Relaxed point defects in Bi3SbTe6 (R-3m)

Each is one defect in a periodic cell, named by the atoms that it adds and removes. Nearby atoms may have rearranged, and its site needn't be the most stable one. Unless it was free, the lattice is the bulk crystal's, which may come from another functional.

One Te vacancy (Bi18Sb6Te35), relaxed in r2SCAN+D4:
59
Lattice="-4.3744 -2.5256 -10.5186 4.3744 2.5256 -21.0372 17.4978 -5.0512 -21.0372" pbc="T T T"
Bi 19.67 -3.714 -44.151
Bi 15.372 -3.817 -44.122
Te 13.172 -2.551 -42.052
Te 17.513 -2.541 -42.066
Bi 13.104 -5.111 -40.004
Sb 17.465 -5.044 -39.956
Te 10.891 -3.829 -38.344
Te 15.39 -3.839 -38.33
Te 8.76 -2.61 -35.254
Te 13.221 -2.42 -35.308
Te 17.508 -2.555 -35.237
Bi 15.491 -0.936 -33.661
Bi 13.16 -4.961 -33.623
Bi 6.506 -1.336 -33.621
Bi 10.988 -1.26 -33.614
Sb 17.474 -5.036 -33.514
Te 13.12 -7.558 -31.567
Te 10.947 -3.783 -31.553
Te 15.327 -3.736 -31.569
Te 4.37 -0.004 -31.559
Te 8.736 -0.009 -31.573
Bi 10.946 -6.308 -29.553
Bi 15.302 -6.226 -29.617
Bi 8.666 -2.569 -29.609
Sb 4.355 -2.513 -29.517
Sb 13.097 -2.514 -29.518
Te 2.247 -1.28 -27.865
Te 10.984 -1.312 -27.86
Te 8.749 -5.037 -27.782
Te 13.111 -4.98 -27.846
Te 6.488 -1.315 -27.841
Te 15.251 -3.692 -24.754
Te 8.708 -0.132 -24.791
Te 0.014 -0.002 -24.841
Te 10.968 -3.768 -24.716
Te 4.354 -0.073 -24.73
Bi 8.557 -2.834 -23.136
Bi 6.59 1.216 -23.101
Sb 13.102 -2.509 -22.992
Sb 4.227 -2.444 -22.882
Te 2.239 -1.297 -21.144
Te 4.411 -5.048 -21.026
Te 6.569 -1.284 -21.037
Te 10.904 -1.301 -21.047
Bi 2.214 -3.841 -19.005
Bi 6.559 -3.782 -18.964
Bi 10.979 -3.743 -18.961
Bi 4.431 0 -19.01
Te 0.01 -2.495 -17.318
Te 4.384 -2.534 -17.27
Te 8.786 -2.44 -17.291
Te 2.153 1.223 -17.325
Te 2.077 -1.261 -14.237
Te -2.106 -1.224 -14.223
Te 6.612 -1.21 -14.21
Bi 4.301 -0.025 -12.598
Te 2.204 1.247 -10.509
Bi 2.185 -1.279 -8.516
Te -0.003 -0.019 -6.754

One Te vacancy (Bi18Sb6Te35, charge +2), relaxed in r2SCAN+rVV10:
59
Lattice="-4.3684 -2.5221 -10.442 8.7368 5.0442 -10.442 0 -15.1326 0" pbc="T T T"
Sb 4.367 -7.589 -18.923
Bi 4.356 -0.017 -18.855
Te 4.396 -10.033 -17.156
Te 2.149 1.238 -17.155
Te 2.261 -6.359 -17.129
Te 4.327 -2.498 -17.027
Te 0.018 -5.046 -14.35
Te 0.018 -12.661 -14.172
Te 2.243 -8.829 -14.172
Te 6.511 -8.818 -14.189
Te 4.375 -5.131 -14.239
Te 2.15 -1.22 -14.171
Te 6.581 -1.212 -14.169
Bi -0.002 -7.515 -12.556
Bi -2.108 -3.799 -12.553
Bi 6.597 -3.813 -12.554
Bi -2.248 -11.345 -12.539
Sb 4.39 -7.565 -12.492
Bi 2.158 -3.843 -12.539
Sb 0.003 0.002 -12.48
Bi 2.009 -11.266 -12.3
Bi 4.354 -0.197 -12.3
Bi 6.722 3.879 -12.303
Te -2.189 -13.852 -10.465
Te -0.009 -10.082 -10.492
Te -2.165 -6.31 -10.468
Te 2.201 -6.297 -10.464
Te 6.559 -6.29 -10.466
Te 0.014 -2.538 -10.465
Te 4.37 -2.536 -10.492
Te 4.371 -10.068 -10.421
Te 2.163 1.248 -10.418
Te 6.572 1.251 -10.423
Sb -0.018 -5.036 -8.482
Sb 4.368 2.521 -8.453
Bi -0.016 -12.615 -8.361
Bi 2.172 -8.826 -8.355
Bi 6.533 -8.831 -8.409
Bi 2.172 -1.276 -8.361
Bi 6.549 -1.274 -8.357
Bi -2.283 -8.778 -8.312
Bi 4.363 -5.156 -8.311
Bi -2.088 -1.205 -8.329
Te -2.255 -11.386 -6.692
Te 2.256 -11.378 -6.684
Te -0.009 -7.476 -6.688
Te -2.122 -3.789 -6.718
Te 2.116 -3.83 -6.69
Te 4.38 0.075 -6.687
Te 4.369 -7.613 -6.583
Te 0.042 0.024 -6.572
Te 0.011 -10.076 -3.907
Te 2.109 -6.257 -3.798
Te 2.266 1.307 -3.788
Te -0.012 -2.567 -3.749
Bi 0.026 -12.539 -2.109
Sb 0.014 -5.028 -2.047
Te 0.01 0.004 -0.068
Te 0.017 -7.56 -0.021

One Te vacancy (Bi18Sb6Te35), relaxed in r2SCAN+rVV10:
59
Lattice="-4.3684 -2.5221 -10.442 8.7368 5.0442 -10.442 0 -15.1326 0" pbc="T T T"
Sb 4.353 -7.585 -18.914
Bi 4.36 -0.054 -18.859
Te 4.378 -10.045 -17.172
Te 2.15 1.24 -17.157
Te 2.258 -6.372 -17.129
Te 4.386 -2.529 -17.077
Te 0.048 -5.066 -14.277
Te 0.057 -12.689 -14.189
Te 2.279 -8.913 -14.172
Te 6.487 -8.842 -14.182
Te 4.371 -5.118 -14.226
Te 2.148 -1.174 -14.187
Te 6.527 -1.136 -14.168
Bi 2.411 -11.615 -12.506
Bi -2.152 -11.333 -12.495
Bi 0.049 -7.603 -12.525
Sb 4.371 -7.592 -12.515
Bi -2.133 -3.811 -12.539
Bi 2.217 -3.764 -12.493
Bi 6.547 -3.724 -12.527
Sb -0.002 -0.002 -12.511
Bi 4.253 0.326 -12.505
Bi 6.587 3.803 -12.302
Te -2.189 -13.859 -10.463
Te 0.049 -10.131 -10.455
Te -2.17 -6.317 -10.47
Te 2.185 -6.304 -10.459
Te 6.55 -6.288 -10.471
Te 0.009 -2.535 -10.463
Te 4.36 -2.459 -10.452
Te 4.342 -10.096 -10.421
Te 2.134 1.231 -10.394
Te 6.534 1.24 -10.422
Bi -2.155 -8.849 -8.463
Sb -0.022 -5.05 -8.471
Bi 4.365 -5.012 -8.462
Bi -0.043 -12.587 -8.355
Bi 2.164 -8.801 -8.356
Bi 6.502 -8.809 -8.416
Bi 2.181 -1.313 -8.353
Bi 6.567 -1.292 -8.354
Bi -2.139 -1.236 -8.385
Sb 4.356 2.514 -8.38
Te -2.272 -11.379 -6.683
Te 2.235 -11.37 -6.661
Te -0.022 -7.473 -6.688
Te -2.141 -3.797 -6.73
Te 2.115 -3.848 -6.684
Te 4.376 0.054 -6.662
Te 4.372 -7.551 -6.635
Te -0.009 -0.004 -6.6
Te 0.008 -10.04 -3.838
Te 2.125 -6.27 -3.784
Te 2.235 1.289 -3.795
Te -0.048 -2.574 -3.742
Bi 0.004 -12.554 -2.098
Sb -0.017 -5.031 -2.07
Te -0.013 -0.008 -0.079
Te 0.003 -7.568 -0.017

One Te vacancy (Bi18Sb6Te35, charge -2), relaxed in r2SCAN+rVV10:
59
Lattice="-4.3684 -2.5221 -10.442 8.7368 5.0442 -10.442 0 -15.1326 0" pbc="T T T"
Sb 4.305 -7.517 -18.819
Bi 4.273 -0.01 -18.791
Te 2.04 -13.896 -17.112
Te 4.288 -9.96 -17.08
Te 2.231 -6.256 -17.071
Te 4.313 -2.495 -17.038
Bi 4.432 2.483 -14.831
Te 6.466 -8.75 -14.2
Te -0.047 -5.009 -14.169
Te 2.063 -1.216 -14.188
Te 0.092 -12.645 -14.091
Te 2.246 -8.854 -14.141
Te 4.31 -5.033 -14.142
Te 6.591 -1.235 -14.15
Bi 6.422 -11.41 -12.665
Bi 4.374 0.145 -12.678
Sb 4.304 -7.621 -12.589
Sb -0.004 -15.014 -12.477
Bi -2.08 -11.371 -12.467
Bi 0.042 -7.607 -12.51
Bi -2.208 -3.753 -12.394
Bi 6.535 -3.769 -12.404
Bi 2.146 -3.699 -12.411
Te -2.233 -13.86 -10.388
Te 2.131 -13.813 -10.408
Te -0.017 -10.086 -10.378
Te 4.296 -10.089 -10.414
Te 8.677 -10.067 -10.379
Te -2.23 -6.299 -10.42
Te 6.504 -6.26 -10.356
Te 4.326 -2.494 -10.395
Te 8.706 -2.49 -10.408
Te 6.523 1.302 -10.441
Te 2.119 -6.266 -10.312
Te -0.067 -2.521 -10.348
Sb 4.258 -12.605 -8.452
Bi 6.396 -8.858 -8.453
Bi 2.107 -1.125 -8.457
Bi -0.029 -12.605 -8.384
Bi -2.14 -8.852 -8.435
Bi 2.201 -8.882 -8.352
Sb 0.162 -5.103 -8.444
Bi 6.54 -1.208 -8.374
Bi -2.319 -16.364 -8.327
Bi 4.388 -4.981 -8.337
Te -2.279 -11.33 -6.65
Te 0.007 -7.518 -6.671
Te 2.086 -3.802 -6.666
Te 4.307 0.109 -6.685
Te -0.057 -15.113 -6.603
Te 2.206 -11.407 -6.645
Te 4.334 -7.557 -6.587
Te -2.363 -3.686 -6.398
Te 2.183 -13.827 -3.682
Te -0.02 -10.063 -3.724
Te 2.122 -6.289 -3.717
Te -0.02 -2.553 -3.732
Bi -0.013 -12.575 -1.966
Sb 0.022 -5.023 -1.93

One Te vacancy (Bi18Sb6Te35, charge -4), relaxed in r2SCAN+rVV10:
59
Lattice="-4.3684 -2.5221 -10.442 8.7368 5.0442 -10.442 0 -15.1326 0" pbc="T T T"
Te 4.338 -5.034 -20.835
Te 4.359 2.516 -20.837
Sb 4.3 -7.543 -18.814
Bi 4.347 0.003 -18.759
Te 2.078 -13.886 -17.113
Te 4.319 -9.997 -17.08
Te 2.208 -6.297 -17.085
Te 4.327 -2.503 -17.033
Bi 4.234 -12.481 -14.633
Te 6.446 -8.758 -14.169
Te 4.348 -5.061 -14.157
Te 0.012 -5.006 -14.224
Te 2.084 -1.187 -14.191
Te 6.607 -1.199 -14.151
Te 0.072 -12.655 -14.067
Te 2.264 -8.929 -14.036
Bi 6.342 -11.383 -12.708
Bi 4.358 0.232 -12.68
Bi -2.092 -11.392 -12.48
Bi 0.076 -7.571 -12.519
Sb -0.013 -15.034 -12.447
Sb 4.196 -7.562 -12.442
Bi -2.201 -3.77 -12.431
Bi 6.54 -3.763 -12.438
Bi 2.161 -3.706 -12.437
Te -2.213 -13.888 -10.389
Te 2.146 -13.83 -10.42
Te -0.021 -10.089 -10.386
Te 4.303 -10.103 -10.432
Te -2.197 -6.296 -10.41
Te 2.121 -6.269 -10.399
Te 6.546 -6.266 -10.378
Te -0.034 -2.538 -10.392
Te 4.344 -2.499 -10.402
Te 6.554 1.297 -10.431
Sb 4.294 -12.595 -8.452
Bi 6.418 -8.858 -8.479
Bi 2.106 -1.146 -8.469
Bi -0.025 -12.613 -8.417
Bi -2.141 -8.858 -8.441
Bi 2.194 -8.82 -8.41
Bi 4.303 -4.979 -8.387
Bi 6.545 -1.213 -8.389
Bi -2.291 -16.423 -8.321
Sb -0.096 -4.999 -8.267
Te 2.22 -11.377 -6.693
Te -2.254 -11.35 -6.667
Te -0.009 -7.503 -6.667
Te 2.093 -3.796 -6.663
Te 4.319 0.107 -6.695
Te -0.035 -15.124 -6.611
Te 4.354 -7.57 -6.625
Te -2.364 -3.67 -6.344
Te 2.193 -13.842 -3.684
Te -0.021 -10.084 -3.741
Te 2.157 -6.305 -3.731
Te 0.024 -2.603 -3.726
Bi -0.062 -12.611 -1.974
Sb 0.038 -5.017 -1.96

One Te vacancy (Bi18Sb6Te35, charge -3, atomic moments summing to 0.6 μB), relaxed in r2SCAN+rVV10:
59
Lattice="-4.3684 -2.5221 -10.442 8.7368 5.0442 -10.442 0 -15.1326 0" pbc="T T T"
Te 4.341 -12.602 -20.827
Te 4.339 -5.024 -20.846
Sb 4.301 -7.535 -18.824
Bi 4.312 -0.006 -18.779
Te 2.062 -13.89 -17.116
Te 4.306 -9.985 -17.08
Te 2.214 -6.285 -17.085
Te 4.323 -2.501 -17.038
Bi 4.337 -12.569 -14.705
Te 6.454 -8.749 -14.18
Te 4.328 -5.05 -14.15
Te -0.017 -5.014 -14.194
Te 2.076 -1.202 -14.189
Te 0.087 -12.646 -14.079
Te 2.255 -8.882 -14.091
Te 6.594 -1.213 -14.148
Bi 6.39 -11.387 -12.67
Bi 4.36 0.182 -12.657
Sb -0.008 -15.022 -12.473
Bi -2.087 -11.378 -12.474
Bi 0.063 -7.591 -12.506
Sb 4.243 -7.582 -12.509
Bi -2.203 -3.759 -12.417
Bi 6.538 -3.766 -12.423
Bi 2.152 -3.711 -12.418
Te -2.22 -13.871 -10.391
Te 2.14 -13.82 -10.412
Te -0.019 -10.09 -10.383
Te 4.299 -10.1 -10.424
Te -2.212 -6.296 -10.415
Te 2.12 -6.27 -10.374
Te 6.529 -6.264 -10.37
Te -0.047 -2.529 -10.369
Te 4.334 -2.503 -10.393
Te 6.537 1.299 -10.434
Sb 4.273 -12.598 -8.457
Bi 6.407 -8.861 -8.469
Bi 2.112 -1.133 -8.458
Bi -0.028 -12.608 -8.394
Bi -2.141 -8.859 -8.436
Bi 2.188 -8.836 -8.386
Bi 4.331 -4.989 -8.37
Bi 6.54 -1.214 -8.379
Bi -2.3 -16.392 -8.33
Sb -0.006 -5.021 -8.331
Te 2.214 -11.387 -6.67
Te -2.267 -11.343 -6.658
Te -0.007 -7.51 -6.663
Te 2.089 -3.796 -6.659
Te 4.317 0.107 -6.686
Te -0.046 -15.12 -6.605
Te 4.342 -7.567 -6.609
Te -2.31 -3.706 -6.432
Te 2.192 -13.829 -3.688
Te -0.018 -10.074 -3.735
Te 2.133 -6.293 -3.722
Te -0.006 -2.574 -3.731
Bi -0.038 -12.591 -1.97
Sb 0.026 -5.017 -1.943

One Te vacancy (Bi18Sb6Te35, charge -1, atomic moments summing to 0.7 μB), relaxed in r2SCAN+rVV10:
59
Lattice="-4.3684 -2.5221 -10.442 8.7368 5.0442 -10.442 0 -15.1326 0" pbc="T T T"
Sb 4.363 -7.586 -18.894
Bi 4.357 -0.032 -18.881
Te 4.397 -10.019 -17.155
Te 2.16 1.246 -17.155
Te 2.262 -6.358 -17.126
Te 4.392 -2.518 -17.085
Te 0.039 -5.06 -14.253
Te 0.049 -12.696 -14.18
Te 2.293 -8.922 -14.166
Te 6.497 -8.839 -14.199
Te 4.371 -5.116 -14.212
Te 2.138 -1.179 -14.179
Te 6.522 -1.121 -14.166
Bi 2.438 -11.682 -12.533
Bi 6.446 -11.408 -12.507
Bi -2.156 -11.334 -12.481
Bi 0.056 -7.616 -12.512
Sb 4.38 -7.606 -12.508
Bi -2.162 -3.799 -12.511
Bi 2.212 -3.768 -12.479
Bi 6.541 -3.711 -12.513
Sb -0.019 -0.012 -12.508
Bi 4.208 0.38 -12.532
Te -2.183 -13.85 -10.45
Te 0.054 -10.133 -10.452
Te -2.15 -6.305 -10.462
Te 2.196 -6.31 -10.46
Te 6.569 -6.277 -10.462
Te 4.361 -2.455 -10.45
Te 4.365 -10.097 -10.419
Te 0.02 -2.536 -10.45
Te 2.137 1.232 -10.385
Te 6.544 1.263 -10.42
Bi -2.136 -8.843 -8.463
Sb -0.017 -5.041 -8.45
Bi 4.381 -4.996 -8.464
Bi -2.233 -1.29 -8.462
Bi 2.185 -8.811 -8.368
Bi 6.521 -8.822 -8.438
Bi 6.571 -1.268 -8.367
Sb 4.366 2.52 -8.383
Bi -0.051 -12.613 -8.333
Bi 2.156 -1.31 -8.334
Te -2.251 -11.352 -6.668
Te 2.243 -11.37 -6.661
Te -0.008 -7.476 -6.684
Te -2.111 -3.797 -6.716
Te 2.152 -3.844 -6.667
Te 4.378 0.059 -6.666
Te 4.383 -7.549 -6.647
Te -0.024 -0.016 -6.614
Te 0.009 -10.049 -3.813
Te 2.124 -6.269 -3.772
Te -0.038 -2.565 -3.755
Te 2.222 1.284 -3.788
Bi -0.002 -12.584 -2.068
Sb -0.028 -5.017 -2.065
Te 0.004 -7.556 -0.017
Te -0.012 -0.008 -0.044

One Te vacancy (Bi18Sb6Te35, charge +1, atomic moments summing to 0.6 μB), relaxed in r2SCAN+rVV10:
59
Lattice="-4.3684 -2.5221 -10.442 8.7368 5.0442 -10.442 0 -15.1326 0" pbc="T T T"
Sb 4.369 -7.587 -18.91
Bi 4.359 -0.03 -18.858
Te 4.395 -10.035 -17.16
Te 2.15 1.238 -17.158
Te 2.262 -6.363 -17.13
Te 4.361 -2.518 -17.054
Te 0.023 -5.054 -14.324
Te 0.031 -12.665 -14.187
Te 2.25 -8.848 -14.176
Te 6.499 -8.833 -14.188
Te 4.373 -5.124 -14.237
Te 2.152 -1.209 -14.189
Te 6.569 -1.197 -14.173
Bi -2.214 -11.345 -12.528
Sb 4.388 -7.57 -12.498
Bi 0.012 -7.546 -12.542
Bi -2.13 -3.802 -12.545
Bi 2.175 -3.811 -12.527
Bi 6.578 -3.786 -12.54
Sb 0.01 0.005 -12.492
Bi 2.171 -11.374 -12.401
Bi 4.341 -0.001 -12.403
Bi 6.608 3.814 -12.339
Te -2.187 -13.859 -10.469
Te 0.051 -10.127 -10.505
Te -2.169 -6.311 -10.469
Te 2.194 -6.295 -10.464
Te 6.555 -6.292 -10.467
Te 0.011 -2.532 -10.47
Te 4.362 -2.459 -10.505
Te 4.366 -10.068 -10.415
Te 2.149 1.238 -10.397
Te 6.569 1.245 -10.416
Sb -0.016 -5.034 -8.47
Bi -0.02 -12.612 -8.368
Bi -2.226 -8.813 -8.373
Bi 2.171 -8.815 -8.365
Bi 6.525 -8.823 -8.414
Bi 4.361 -5.087 -8.373
Bi 2.172 -1.28 -8.368
Bi 6.557 -1.281 -8.365
Bi -2.122 -1.227 -8.367
Sb 4.359 2.515 -8.431
Te -2.26 -11.383 -6.681
Te 2.25 -11.373 -6.68
Te -0.011 -7.473 -6.692
Te -2.126 -3.791 -6.721
Te 2.116 -3.834 -6.683
Te 4.379 0.067 -6.683
Te 4.37 -7.574 -6.614
Te 0.014 0.007 -6.594
Te 0.004 -10.068 -3.883
Te 2.115 -6.263 -3.797
Te 2.256 1.301 -3.787
Te -0.033 -2.571 -3.747
Bi 0.013 -12.556 -2.102
Sb 0.009 -5.028 -2.053
Te -0.029 -0.017 -0.084
Te 0.015 -7.566 -0.021

One Sb vacancy (Bi18Sb5Te36, net moment 1 μB), relaxed in r2SCAN+D4:
59
Lattice="-4.3744 -2.5256 -10.5186 4.3744 2.5256 -21.0372 17.4978 -5.0512 -21.0372" pbc="T T T"
Bi 15.315 -3.792 -44.133
Bi 19.657 -3.789 -44.083
Te 15.343 -6.281 -42.06
Bi 12.982 -5.098 -40.179
Te 17.41 -5.003 -39.645
Te 10.866 -3.813 -38.38
Te 13.149 -2.514 -35.36
Te 15.403 -6.219 -35.265
Te 8.759 -2.596 -35.254
Te 17.508 -2.605 -35.278
Bi 13.083 -5.047 -33.68
Bi 10.936 -1.257 -33.63
Bi 15.322 -1.196 -33.645
Bi 6.572 -1.358 -33.534
Te 13.143 -7.553 -31.561
Te 8.766 -0.006 -31.556
Te 10.958 -3.782 -31.525
Te 15.346 -3.746 -31.47
Bi 10.881 -6.287 -29.575
Bi 8.707 -2.551 -29.537
Sb 4.366 -2.515 -29.545
Sb 13.068 -2.506 -29.513
Te 8.728 -5.074 -27.79
Te 13.091 -4.982 -27.838
Te 17.491 -5.016 -27.811
Te 2.235 -1.32 -27.846
Te 6.493 -1.274 -27.847
Te 10.964 -1.269 -27.837
Te 6.548 -3.764 -24.804
Te 15.247 -3.746 -24.754
Te 0.02 0.001 -24.818
Te 8.764 0.032 -24.832
Te 11.044 -3.737 -24.738
Te 4.381 -0.052 -24.748
Bi 8.709 -2.534 -23.132
Bi 6.562 1.273 -23.116
Sb 4.297 -2.463 -22.958
Sb 13.098 -2.572 -22.948
Te 8.764 -5.022 -21.078
Te 2.26 -1.289 -21.116
Te 6.587 -1.238 -21.051
Te 4.386 -5.05 -21.031
Te 13.118 -5.05 -21.042
Te 10.937 -1.317 -21.01
Bi 4.364 -0.027 -19.05
Bi 2.21 -3.781 -19.02
Bi 6.543 -3.78 -19.035
Bi 10.904 -3.883 -18.862
Te 4.39 -2.521 -17.28
Te 0.014 -2.449 -17.265
Te 8.759 -2.448 -17.338
Te 2.131 1.22 -17.272
Te 2.133 -1.234 -14.196
Te 6.631 -1.212 -14.22
Bi 4.354 0.004 -12.553
Sb 0.083 0.018 -12.492
Te 0.011 -2.504 -10.492
Bi -2.204 -1.274 -8.461
Bi 2.132 -1.247 -8.532
